Relaxed structures from a DFT study of the Σ5 (430)/(100)[001] asymmetric tilt grain boundary in fluorite CoSi2

They can include metastable forms and reference structures, such as a clean host or a free molecule. Learned potentials proposed many of the starting structures, and made any amorphous part.

One form of the boundary (56 Co and 112 Si atoms), relaxed in r2SCAN:
168
Lattice="5.3155 0 0 -2.6578 13.2889 0.006 0 1.389 29.9024" pbc="T T T"
Co 1.329 8.514 0.195
Si 0.005 10.374 0.473
Si 2.653 10.374 0.473
Co 1.329 12.233 0.768
Si -0.003 0.801 1.086
Si 2.661 0.801 1.086
Co 3.987 2.661 1.395
Si 0.016 4.508 1.669
Si 2.641 4.508 1.669
Co 3.987 6.37 1.867
Si -0.004 8.246 2.064
Si 2.662 8.246 2.064
Co -1.329 10.113 2.324
Si -0.009 11.982 2.614
Si 2.667 11.982 2.614
Co 1.329 0.557 2.961
Si -0.018 2.394 3.249
Si 2.676 2.394 3.249
Co 1.329 4.232 3.599
Si -0.017 6.105 3.719
Si 2.675 6.105 3.719
Co 1.329 7.98 3.92
Si 0.008 9.866 4.162
Si 2.649 9.866 4.162
Co 1.329 11.75 4.468
Si 0.022 0.299 4.804
Si 2.635 0.299 4.804
Co 3.987 2.152 5.193
Si 0.026 3.983 5.438
Si 2.632 3.983 5.438
Co 3.987 5.819 5.68
Si -0.011 7.71 5.719
Si 2.668 7.71 5.719
Co -1.329 9.623 6.046
Si 0.049 11.515 6.288
Si 2.609 11.515 6.288
Co -1.329 13.283 6.724
Si 0.076 1.915 6.947
Si 2.581 1.915 6.947
Si 0.029 5.626 7.432
Si 2.628 5.626 7.432
Co 1.329 7.481 7.621
Si 0.118 9.323 7.651
Si 2.539 9.323 7.651
Co 1.329 3.656 7.853
Co 3.987 0.662 8.228
Co -1.329 11.162 8.228
Co 1.329 11.243 8.28
Si -0.002 2.063 9.497
Si 2.66 2.063 9.497
Si 0.008 7.259 9.544
Si 2.65 7.259 9.544
Si 0.047 4.643 9.636
Si 2.611 4.643 9.636
Si -0.059 12.698 9.571
Si 2.717 12.698 9.571
Si -0.11 10.073 9.88
Si 2.768 10.073 9.88
Co 1.329 0.769 10.842
Co 3.987 3.381 10.832
Co 1.329 11.331 10.934
Co 1.329 6.014 10.952
Co -1.329 8.547 10.956
Si -0.017 2.041 12.241
Si 2.674 2.041 12.241
Si -0.007 4.661 12.297
Si 2.665 4.661 12.297
Si 0.025 7.31 12.343
Si 2.633 7.31 12.343
Si -0.01 12.712 12.252
Si 2.668 12.712 12.252
Si -0.01 9.989 12.365
Si 2.668 9.989 12.365
Co 3.987 0.719 13.592
Co 1.329 3.326 13.596
Co 3.987 5.981 13.626
Co 1.329 8.686 13.633
Co -1.329 11.367 13.59
Si 0.002 4.652 14.938
Si 2.655 4.652 14.938
Si 0.005 12.678 14.946
Si 2.653 12.678 14.946
Si 0.005 2.014 14.956
Si 2.653 2.014 14.956
Si -0.01 7.346 14.951
Si 2.668 7.346 14.951
Si 0.002 10.039 14.964
Si 2.655 10.039 14.964
Co 3.987 3.324 16.312
Co 1.329 6.005 16.269
Co -1.329 8.71 16.276
Co 1.329 11.366 16.306
Co -1.329 13.972 16.31
Si -0.01 4.702 17.537
Si 2.668 4.702 17.537
Si -0.01 1.98 17.649
Si 2.668 1.98 17.649
Si 0.025 7.382 17.558
Si 2.633 7.382 17.558
Si -0.007 10.031 17.604
Si 2.665 10.031 17.604
Si -0.017 12.651 17.661
Si 2.674 12.651 17.661
Co 3.987 6.144 18.946
Co 1.329 8.678 18.95
Co 1.329 3.36 18.968
Co -1.329 11.31 19.07
Co 1.329 13.923 19.06
Si -0.11 4.619 20.022
Si 2.768 4.619 20.022
Si -0.059 1.993 20.331
Si 2.717 1.993 20.331
Si 0.047 10.049 20.266
Si 2.611 10.049 20.266
Si 0.008 7.433 20.358
Si 2.65 7.433 20.358
Si -0.002 12.628 20.404
Si 2.66 12.628 20.404
Co 1.329 3.449 21.622
Co 3.987 3.53 21.673
Co -1.329 14.029 21.674
Co 1.329 11.035 22.049
Si 0.118 5.369 22.251
Si 2.539 5.369 22.251
Co 1.329 7.21 22.281
Si 0.029 9.065 22.47
Si 2.628 9.065 22.47
Si 0.076 12.776 22.955
Si 2.581 12.776 22.955
Co 3.987 1.409 23.177
Si 0.049 3.176 23.614
Si 2.609 3.176 23.614
Co 3.987 5.069 23.856
Si -0.011 6.982 24.182
Si 2.668 6.982 24.182
Co -1.329 8.872 24.222
Si 0.026 10.708 24.464
Si 2.632 10.708 24.464
Co -1.329 12.54 24.709
Si 0.022 14.393 25.097
Si 2.635 14.393 25.097
Co 1.329 2.942 25.434
Si 0.008 4.825 25.74
Si 2.649 4.825 25.74
Co 1.329 6.711 25.982
Si -0.017 8.586 26.182
Si 2.675 8.586 26.182
Co 1.329 10.459 26.303
Si -0.018 12.298 26.653
Si 2.676 12.298 26.653
Co 1.329 14.135 26.941
Si -0.009 2.709 27.287
Si 2.667 2.709 27.287
Co 3.987 4.578 27.578
Si -0.004 6.446 27.838
Si 2.662 6.446 27.838
Co -1.329 8.321 28.035
Si 0.016 10.184 28.233
Si 2.641 10.184 28.233
Co -1.329 12.03 28.506
Si -0.003 13.891 28.816
Si 2.661 13.891 28.816
Co 1.329 2.459 29.134
Si 0.005 4.318 29.429
Si 2.653 4.318 29.429
Co 1.329 6.178 29.707
Si 0.001 8.033 29.902
Si 2.656 8.047 29.902

One form of the boundary (48 Co and 96 Si atoms), relaxed in r2SCAN:
144
Lattice="5.3155 0 0 -2.6578 13.2889 -0.0049 0 -6.7031 25.6738" pbc="T T T"
Si 0.007 6.644 0
Si 2.65 6.635 -0.002
Co 1.329 8.525 0.259
Si -0.024 10.395 0.487
Si 2.682 10.395 0.487
Co 1.329 12.233 0.8
Si 0.024 0.783 1.081
Si 2.634 0.783 1.081
Co 3.987 2.624 1.444
Si 0.016 4.494 1.573
Si 2.642 4.494 1.573
Co -1.329 6.38 1.857
Si 0.011 8.283 2.092
Si 2.646 8.283 2.092
Co -1.329 10.136 2.37
Si 0.025 11.981 2.673
Si 2.632 11.981 2.673
Co 1.329 0.557 3.035
Si -0.008 2.389 3.266
Si 2.666 2.389 3.266
Co 1.329 4.248 3.512
Si 0.017 6.136 3.561
Si 2.641 6.136 3.561
Co 1.329 7.976 4.019
Si -0.051 9.908 4.214
Si 2.709 9.908 4.214
Co 1.329 11.701 4.598
Si -0.08 0.336 4.8
Si 2.738 0.336 4.8
Si -0.15 4.033 5.207
Si 2.808 4.033 5.207
Co 1.329 5.784 5.514
Si -0.176 7.62 5.632
Si 2.833 7.62 5.632
Co 3.987 2.022 5.784
Co 1.329 -0.849 6.106
Co 1.329 9.597 6.118
Co -1.329 9.747 6.21
Si 0.008 0.593 7.358
Si 2.649 0.593 7.358
Si 0.078 11.204 7.436
Si 2.579 11.204 7.436
Si -0.066 3.187 7.469
Si 2.724 3.187 7.469
Si 0.072 6.028 7.524
Si 2.586 6.028 7.524
Si 0.098 8.579 7.795
Si 2.56 8.579 7.795
Co 3.987 -0.689 8.714
Co 1.329 1.976 8.676
Co -1.329 4.652 8.684
Co -1.329 9.894 8.824
Co 1.329 7.209 9.051
Si -0.009 -2.007 10.128
Si 2.667 -2.007 10.128
Si 0.001 0.637 10.086
Si 2.657 0.637 10.086
Si 0.008 3.288 10.123
Si 2.65 3.288 10.123
Si -0.048 5.882 10.247
Si 2.706 5.882 10.247
Si -0.016 8.601 10.308
Si 2.673 8.601 10.308
Co 1.329 -0.67 11.439
Co 3.987 1.977 11.43
Co 1.329 4.572 11.506
Co 1.329 9.968 11.517
Co -1.329 7.237 11.572
Si 0.026 -2.008 12.796
Si 2.632 -2.008 12.796
Si 0.011 0.667 12.778
Si 2.647 0.667 12.778
Si -0.03 3.288 12.836
Si 2.688 3.288 12.836
Si 0.011 5.91 12.894
Si 2.647 5.91 12.894
Si 0.026 8.585 12.875
Si 2.632 8.585 12.875
Co 3.987 -0.66 14.099
Co 1.329 -3.391 14.155
Co 1.329 2.004 14.165
Co -1.329 4.599 14.241
Co 1.329 7.246 14.233
Si -0.016 -2.025 15.363
Si 2.673 -2.025 15.363
Si -0.048 0.694 15.424
Si 2.706 0.694 15.424
Si 0.008 3.289 15.548
Si 2.65 3.289 15.548
Si -0.009 8.584 15.543
Si 2.667 8.584 15.543
Si 0.001 5.939 15.585
Si 2.657 5.939 15.585
Co 1.329 -0.632 16.62
Co 3.987 -3.318 16.847
Co 3.987 1.925 16.987
Co 1.329 4.6 16.995
Co -1.329 7.265 16.957
Si 0.098 -2.002 17.876
Si 2.56 -2.002 17.876
Si 0.072 0.548 18.147
Si 2.586 0.548 18.147
Si 0.078 -4.628 18.236
Si 2.579 -4.628 18.236
Si -0.066 3.389 18.202
Si 2.724 3.389 18.202
Si 0.008 5.983 18.313
Si 2.649 5.983 18.313
Co 3.987 -3.17 19.461
Co 1.329 -3.021 19.554
Co 1.329 7.426 19.565
Co -1.329 4.555 19.887
Si -0.176 -1.044 20.04
Si 2.833 -1.044 20.04
Co 1.329 0.792 20.157
Si -0.15 2.543 20.464
Si 2.808 2.543 20.464
Si -0.08 6.241 20.871
Si 2.738 6.241 20.871
Co 1.329 -5.124 21.073
Si -0.051 -3.331 21.458
Si 2.709 -3.331 21.458
Co 1.329 -1.4 21.652
Si 0.017 0.44 22.11
Si 2.641 0.44 22.11
Co 1.329 2.328 22.16
Si -0.008 4.187 22.406
Si 2.666 4.187 22.406
Co 1.329 6.02 22.637
Si 0.025 -5.405 22.998
Si 2.632 -5.405 22.998
Co 3.987 -3.559 23.301
Si 0.011 -1.706 23.579
Si 2.646 -1.706 23.579
Co 3.987 0.196 23.815
Si 0.016 2.083 24.099
Si 2.642 2.083 24.099
Co -1.329 3.952 24.227
Si 0.024 5.793 24.591
Si 2.634 5.793 24.591
Co 1.329 -5.657 24.871
Si -0.024 -3.818 25.184
Si 2.682 -3.818 25.184
Co 1.329 -1.948 25.412

One form of the boundary (56 Co and 112 Si atoms), relaxed in r2SCAN:
168
Lattice="5.3155 0 0 -2.6578 13.2889 -0.0028 -2.6578 -6.2119 29.5775" pbc="T T T"
Co 0 0 0
Si 1.353 1.835 0.302
Si 3.963 1.835 0.302
Co 0 3.689 0.523
Si 1.294 5.577 0.769
Si 4.021 5.577 0.769
Co 0 7.469 1.056
Si -1.324 9.339 1.321
Si 1.324 9.339 1.321
Co 0 11.213 1.587
Si 1.284 -0.259 1.903
Si 4.031 -0.259 1.903
Co 2.658 1.555 2.231
Si 1.319 3.43 2.374
Si 3.997 3.43 2.374
Co 2.658 5.313 2.572
Si -1.353 7.196 2.862
Si 1.353 7.196 2.862
Co 2.658 9.117 3.211
Si -1.272 10.93 3.433
Si 1.272 10.93 3.433
Co 0 -0.559 3.916
Si 1.367 1.302 4.096
Si 3.949 1.302 4.096
Co 0 3.141 4.294
Si -1.323 5.043 4.365
Si 1.323 5.043 4.365
Co 0 6.882 4.716
Si -1.273 8.748 4.971
Si 1.273 8.748 4.971
Co -2.658 10.601 5.406
Co 0 10.62 5.46
Si 1.397 -0.749 5.681
Si 3.919 -0.749 5.681
Si -1.363 3.038 6.03
Si 1.363 3.038 6.03
Co 2.658 4.886 6.245
Co 2.658 1.147 6.384
Si -1.403 6.675 6.382
Si 1.403 6.675 6.382
Co 2.658 8.599 6.896
Si -1.3 10.387 7.567
Si 1.3 10.387 7.567
Si 1.392 -0.306 8.018
Si 3.924 -0.306 8.018
Si -1.348 4.666 8.124
Si 1.348 4.666 8.124
Si -1.383 2.154 8.245
Si 1.383 2.154 8.245
Si -1.126 7.873 8.4
Si 1.126 7.873 8.4
Co 2.658 -1.782 9.239
Co 0 -1.755 9.337
Co 0 6.069 9.326
Co 0 0.827 9.389
Co -2.658 9.047 9.437
Co 2.658 3.488 9.551
Si 1.384 -0.423 10.799
Si 3.932 -0.423 10.799
Si -1.334 4.867 10.826
Si 1.334 4.867 10.826
Si -1.348 7.527 10.815
Si 1.348 7.527 10.815
Si -1.252 10.177 10.806
Si 1.252 10.177 10.806
Si -1.305 2.181 10.868
Si 1.305 2.181 10.868
Co 0 -1.767 12.013
Co 2.658 0.855 12.143
Co 0 3.543 12.138
Co -2.658 6.224 12.103
Co 0 8.825 12.121
Si -1.343 10.183 13.43
Si 1.343 10.183 13.43
Si -1.317 -0.476 13.453
Si 1.317 -0.476 13.453
Si -1.332 2.203 13.472
Si 1.332 2.203 13.472
Si -1.336 4.879 13.457
Si 1.336 4.879 13.457
Si -1.335 7.533 13.477
Si 1.335 7.533 13.477
Co 2.658 -1.81 14.774
Co 0 0.86 14.783
Co -2.658 3.535 14.788
Co 0 6.211 14.793
Co -2.658 8.881 14.802
Si -1.343 -3.112 16.146
Si 1.343 -3.112 16.146
Si -1.335 -0.462 16.099
Si 1.335 -0.462 16.099
Si -1.336 2.191 16.119
Si 1.336 2.191 16.119
Si -1.332 4.868 16.105
Si 1.332 4.868 16.105
Si -1.317 7.547 16.123
Si 1.317 7.547 16.123
Co 0 3.528 17.438
Co -2.658 6.215 17.433
Co 0 -1.754 17.455
Co 2.658 0.847 17.473
Co 0 8.837 17.563
Si -1.305 4.89 18.708
Si 1.305 4.89 18.708
Si -1.252 -3.106 18.77
Si 1.252 -3.106 18.77
Si -1.348 -0.457 18.761
Si 1.348 -0.457 18.761
Si -1.334 2.203 18.75
Si 1.334 2.203 18.75
Si -3.932 7.494 18.777
Si -1.384 7.494 18.777
Co -2.658 3.583 20.025
Co 2.658 -1.976 20.139
Co 0 6.244 20.187
Co 0 8.825 20.239
Co 0 1.002 20.251
Co -2.658 8.853 20.337
Si -1.126 -0.803 21.176
Si 1.126 -0.803 21.176
Si -1.383 4.917 21.331
Si 1.383 4.917 21.331
Si -1.348 2.405 21.452
Si 1.348 2.405 21.452
Si -3.924 7.377 21.558
Si -1.392 7.377 21.558
Si -1.3 -3.316 22.009
Si 1.3 -3.316 22.009
Co -2.658 -1.528 22.681
Si -1.403 0.396 23.195
Si 1.403 0.396 23.195
Co -2.658 5.924 23.192
Co -2.658 2.185 23.331
Si -1.363 4.033 23.546
Si 1.363 4.033 23.546
Si -3.919 7.819 23.895
Si -1.397 7.819 23.895
Co 0 -3.549 24.116
Co 2.658 -3.531 24.17
Si -1.273 -1.678 24.605
Si 1.273 -1.678 24.605
Co 0 0.189 24.861
Si -1.323 2.028 25.212
Si 1.323 2.028 25.212
Co 0 3.929 25.282
Si -3.949 5.769 25.48
Si -1.367 5.769 25.48
Co 0 7.63 25.66
Si -1.272 -3.86 26.144
Si 1.272 -3.86 26.144
Co -2.658 -2.047 26.365
Si -1.353 -0.126 26.714
Si 1.353 -0.126 26.714
Co -2.658 1.758 27.004
Si -3.997 3.641 27.202
Si -1.319 3.641 27.202
Co -2.658 5.516 27.345
Si -4.031 7.329 27.673
Si -1.284 7.329 27.673
Co 0 -4.143 27.99
Si -1.324 -2.268 28.255
Si 1.324 -2.268 28.255
Co 0 -0.399 28.52
Si -4.021 1.494 28.808
Si -1.294 1.494 28.808
Co 0 3.381 29.053
Si -3.963 5.236 29.274
Si -1.353 5.236 29.274

One form of the boundary (56 Co and 112 Si atoms, net moment 1.9 μB), relaxed in r2SCAN:
168
Lattice="5.3155 0 0 -2.6578 13.2889 0.0043 0 1.383 29.9018" pbc="T T T"
Si 0.001 6.644 0
Si 2.657 6.654 0
Co 1.329 8.513 0.195
Si 0.005 10.374 0.472
Si 2.652 10.374 0.472
Co 1.329 12.232 0.768
Si -0.003 0.801 1.086
Si 2.66 0.801 1.086
Co 3.987 2.661 1.395
Si 0.017 4.508 1.669
Si 2.641 4.508 1.669
Co 3.987 6.37 1.867
Si -0.004 8.246 2.064
Si 2.662 8.246 2.064
Co -1.329 10.113 2.322
Si -0.01 11.983 2.614
Si 2.668 11.983 2.614
Co 1.329 0.557 2.961
Si -0.019 2.393 3.249
Si 2.676 2.393 3.249
Co 1.329 4.232 3.599
Si -0.018 6.104 3.72
Si 2.675 6.104 3.72
Co 1.329 7.979 3.92
Si 0.009 9.866 4.16
Si 2.649 9.866 4.16
Co 1.329 11.75 4.466
Si 0.022 0.299 4.805
Si 2.635 0.299 4.805
Co 3.987 2.152 5.192
Si 0.026 3.983 5.439
Si 2.632 3.983 5.439
Co 3.987 5.818 5.681
Si -0.011 7.709 5.72
Si 2.669 7.709 5.72
Co -1.329 9.623 6.041
Si 0.049 11.513 6.288
Si 2.609 11.513 6.288
Co -1.329 13.284 6.726
Si 0.076 1.915 6.947
Si 2.582 1.915 6.947
Si 0.029 5.626 7.434
Si 2.629 5.626 7.434
Co 1.329 7.481 7.624
Si 0.12 9.325 7.647
Si 2.538 9.325 7.647
Co 1.329 3.656 7.854
Co 3.987 0.662 8.229
Co -1.329 11.161 8.23
Co 1.329 11.242 8.277
Si -0.001 2.061 9.498
Si 2.659 2.061 9.498
Si 0.012 7.25 9.547
Si 2.646 7.25 9.547
Si 0.047 4.639 9.637
Si 2.611 4.639 9.637
Si -0.059 12.695 9.571
Si 2.717 12.695 9.571
Si -0.111 10.072 9.877
Si 2.769 10.072 9.877
Co 1.329 0.766 10.844
Co 3.987 3.376 10.834
Co -1.329 8.539 10.947
Co 1.329 11.329 10.936
Co 1.329 6.005 10.956
Si -0.017 2.037 12.242
Si 2.674 2.037 12.242
Si -0.007 4.655 12.3
Si 2.665 4.655 12.3
Si 0.024 7.305 12.342
Si 2.634 7.305 12.342
Si -0.01 12.708 12.253
Si 2.667 12.708 12.253
Si -0.01 9.983 12.362
Si 2.668 9.983 12.362
Co 3.987 0.716 13.593
Co 1.329 3.32 13.598
Co 3.987 5.977 13.626
Co 1.329 8.681 13.631
Co -1.329 11.361 13.587
Si 0.002 4.648 14.939
Si 2.656 4.648 14.939
Si 0.004 12.672 14.944
Si 2.653 12.672 14.944
Si 0.004 2.009 14.958
Si 2.653 2.009 14.958
Si -0.009 7.341 14.951
Si 2.667 7.341 14.951
Si 0.002 10.034 14.962
Si 2.656 10.034 14.962
Co 3.987 3.32 16.314
Co 1.329 6.001 16.27
Co -1.329 8.704 16.275
Co 1.329 11.361 16.303
Co -1.329 13.966 16.309
Si -0.01 4.698 17.54
Si 2.668 4.698 17.54
Si -0.01 1.973 17.649
Si 2.667 1.973 17.649
Si 0.024 7.376 17.559
Si 2.634 7.376 17.559
Si -0.007 10.027 17.602
Si 2.665 10.027 17.602
Si -0.017 12.644 17.659
Si 2.674 12.644 17.659
Co 1.329 8.676 18.945
Co 1.329 3.352 18.966
Co 3.987 6.142 18.954
Co -1.329 11.305 19.067
Co 1.329 13.915 19.057
Si -0.111 4.609 20.024
Si 2.769 4.609 20.024
Si -0.059 1.986 20.331
Si 2.717 1.986 20.331
Si 0.047 10.043 20.264
Si 2.611 10.043 20.264
Si 0.012 7.432 20.355
Si 2.646 7.432 20.355
Si -0.001 12.621 20.403
Si 2.659 12.621 20.403
Co 1.329 3.44 21.624
Co 3.987 3.52 21.672
Co -1.329 14.019 21.673
Co 1.329 11.026 22.048
Si 0.12 5.357 22.254
Si 2.538 5.357 22.254
Co 1.329 7.2 22.278
Si 0.029 9.055 22.467
Si 2.629 9.055 22.467
Si 0.076 12.766 22.954
Si 2.582 12.766 22.954
Co 3.987 1.398 23.175
Si 0.049 3.168 23.614
Si 2.609 3.168 23.614
Co 3.987 5.059 23.861
Si -0.011 6.972 24.181
Si 2.669 6.972 24.181
Co -1.329 8.864 24.22
Si 0.026 10.699 24.463
Si 2.632 10.699 24.463
Co -1.329 12.53 24.709
Si 0.022 14.383 25.096
Si 2.635 14.383 25.096
Co 1.329 2.931 25.436
Si 0.009 4.816 25.741
Si 2.649 4.816 25.741
Co 1.329 6.702 25.982
Si -0.018 8.577 26.181
Si 2.675 8.577 26.181
Co 1.329 10.45 26.302
Si -0.019 12.288 26.652
Si 2.676 12.288 26.652
Co 1.329 14.125 26.94
Si -0.01 2.699 27.288
Si 2.668 2.699 27.288
Co 3.987 4.568 27.579
Si -0.004 6.436 27.837
Si 2.662 6.436 27.837
Co -1.329 8.312 28.034
Si 0.017 10.174 28.232
Si 2.641 10.174 28.232
Co -1.329 12.02 28.506
Si -0.003 13.881 28.815
Si 2.66 13.881 28.815
Co 1.329 2.449 29.134
Si 0.005 4.308 29.429
Si 2.652 4.308 29.429
Co 1.329 6.168 29.707

One form of the boundary (54 Co and 108 Si atoms), relaxed in r2SCAN:
162
Lattice="5.3155 0 0 -2.6578 13.2889 0.0016 0 0.9333 29.2054" pbc="T T T"
Si 0.007 6.644 0
Si 2.651 6.648 0
Co 1.329 8.511 0.219
Si -0.001 10.366 0.517
Si 2.659 10.366 0.517
Co 1.329 12.223 0.793
Si -0.006 0.796 1.065
Si 2.663 0.796 1.065
Co 3.987 2.66 1.355
Si 0.005 4.519 1.638
Si 2.653 4.519 1.638
Co 3.987 6.384 1.854
Si 0.001 8.253 2.088
Si 2.657 8.253 2.088
Co -1.329 10.111 2.389
Si 0.008 11.957 2.643
Si 2.65 11.957 2.643
Co 1.329 0.527 2.923
Si 0 2.388 3.202
Si 2.658 2.388 3.202
Co 1.329 4.242 3.537
Si -0.01 6.127 3.709
Si 2.668 6.127 3.709
Co 1.329 7.987 3.938
Si -0.036 9.823 4.247
Si 2.694 9.823 4.247
Co 1.329 11.667 4.538
Si 0.024 0.258 4.763
Si 2.634 0.258 4.763
Co 3.987 2.112 5.102
Si 0.009 4.011 5.37
Si 2.648 4.011 5.37
Co 3.987 5.852 5.609
Si 0.001 7.764 5.759
Si 2.657 7.764 5.759
Co -1.329 9.538 6.189
Si 0.023 11.48 6.313
Si 2.634 11.48 6.313
Co -1.329 13.291 6.671
Si 0.111 1.963 6.808
Si 2.547 1.963 6.808
Si 0.052 5.772 7.33
Si 2.605 5.772 7.33
Co 1.329 3.793 7.524
Co 1.329 7.806 7.701
Co 3.987 0.649 7.931
Co -1.329 11.098 8.04
Si 0.049 9.588 9.033
Si 2.609 9.588 9.033
Si 0.004 12.491 9.21
Si 2.654 12.491 9.21
Si -0.018 1.868 9.317
Si 2.676 1.868 9.317
Si 0.061 4.475 9.403
Si 2.597 4.475 9.403
Si 0.04 7.034 9.426
Si 2.617 7.034 9.426
Co 1.329 11.013 10.417
Co -1.329 8.371 10.532
Co 1.329 0.572 10.55
Co 3.987 3.202 10.587
Co 1.329 5.753 10.774
Si -0.004 9.76 11.845
Si 2.662 9.76 11.845
Si 0.021 12.433 11.825
Si 2.636 12.433 11.825
Si -0.006 1.822 11.971
Si 2.664 1.822 11.971
Si -0.019 7.115 12.02
Si 2.677 7.115 12.02
Si -0.002 4.43 12.066
Si 2.66 4.43 12.066
Co 3.987 0.455 13.225
Co 1.329 8.482 13.244
Co -1.329 11.133 13.159
Co 1.329 3.089 13.35
Co 3.987 5.768 13.343
Si -0.015 9.807 14.528
Si 2.673 9.807 14.528
Si -0.029 1.773 14.648
Si 2.687 1.773 14.648
Si 0.036 7.113 14.603
Si 2.621 7.113 14.603
Si -0.029 12.452 14.557
Si 2.687 12.452 14.557
Si -0.015 4.419 14.678
Si 2.673 4.419 14.678
Co -1.329 8.458 15.862
Co 1.329 11.137 15.856
Co 3.987 3.092 16.046
Co 1.329 5.744 15.962
Co -1.329 13.77 15.981
Si -0.002 9.795 17.14
Si 2.66 9.795 17.14
Si -0.019 7.11 17.185
Si 2.677 7.11 17.185
Si -0.006 12.403 17.235
Si 2.664 12.403 17.235
Si 0.021 1.792 17.38
Si 2.636 1.792 17.38
Si -0.004 4.465 17.36
Si 2.662 4.465 17.36
Co 1.329 8.473 18.432
Co -1.329 11.024 18.618
Co 3.987 5.854 18.673
Co 1.329 13.654 18.655
Co 1.329 3.213 18.788
Si 0.04 7.191 19.779
Si 2.617 7.191 19.779
Si 0.061 9.75 19.802
Si 2.597 9.75 19.802
Si -0.018 12.357 19.888
Si 2.676 12.357 19.888
Si 0.004 1.735 19.996
Si 2.654 1.735 19.996
Si 0.049 4.638 20.172
Si 2.609 4.638 20.172
Co 3.987 3.128 21.166
Co -1.329 13.576 21.274
Co 1.329 6.419 21.505
Co 1.329 10.433 21.682
Si 0.052 8.453 21.875
Si 2.605 8.453 21.875
Si 0.111 12.262 22.397
Si 2.547 12.262 22.397
Co 3.987 0.935 22.534
Si 0.023 2.746 22.892
Si 2.634 2.746 22.892
Co 3.987 4.687 23.016
Si 0.001 6.461 23.447
Si 2.657 6.461 23.447
Co -1.329 8.374 23.596
Si 0.009 10.215 23.835
Si 2.648 10.215 23.835
Co -1.329 12.114 24.103
Si 0.024 13.968 24.442
Si 2.634 13.968 24.442
Co 1.329 2.558 24.667
Si -0.036 4.403 24.959
Si 2.694 4.403 24.959
Co 1.329 6.239 25.267
Si -0.01 8.098 25.496
Si 2.668 8.098 25.496
Co 1.329 9.984 25.669
Si 0 11.838 26.003
Si 2.658 11.838 26.003
Co 1.329 13.698 26.282
Si 0.008 2.268 26.563
Si 2.65 2.268 26.563
Co 3.987 4.115 26.816
Si 0.001 5.973 27.118
Si 2.657 5.973 27.118
Co -1.329 7.841 27.351
Si 0.005 9.707 27.567
Si 2.653 9.707 27.567
Co -1.329 11.565 27.85
Si -0.006 13.429 28.14
Si 2.663 13.429 28.14
Co 1.329 2.002 28.413
Si -0.001 3.859 28.688
Si 2.659 3.859 28.688
Co 1.329 5.714 28.986
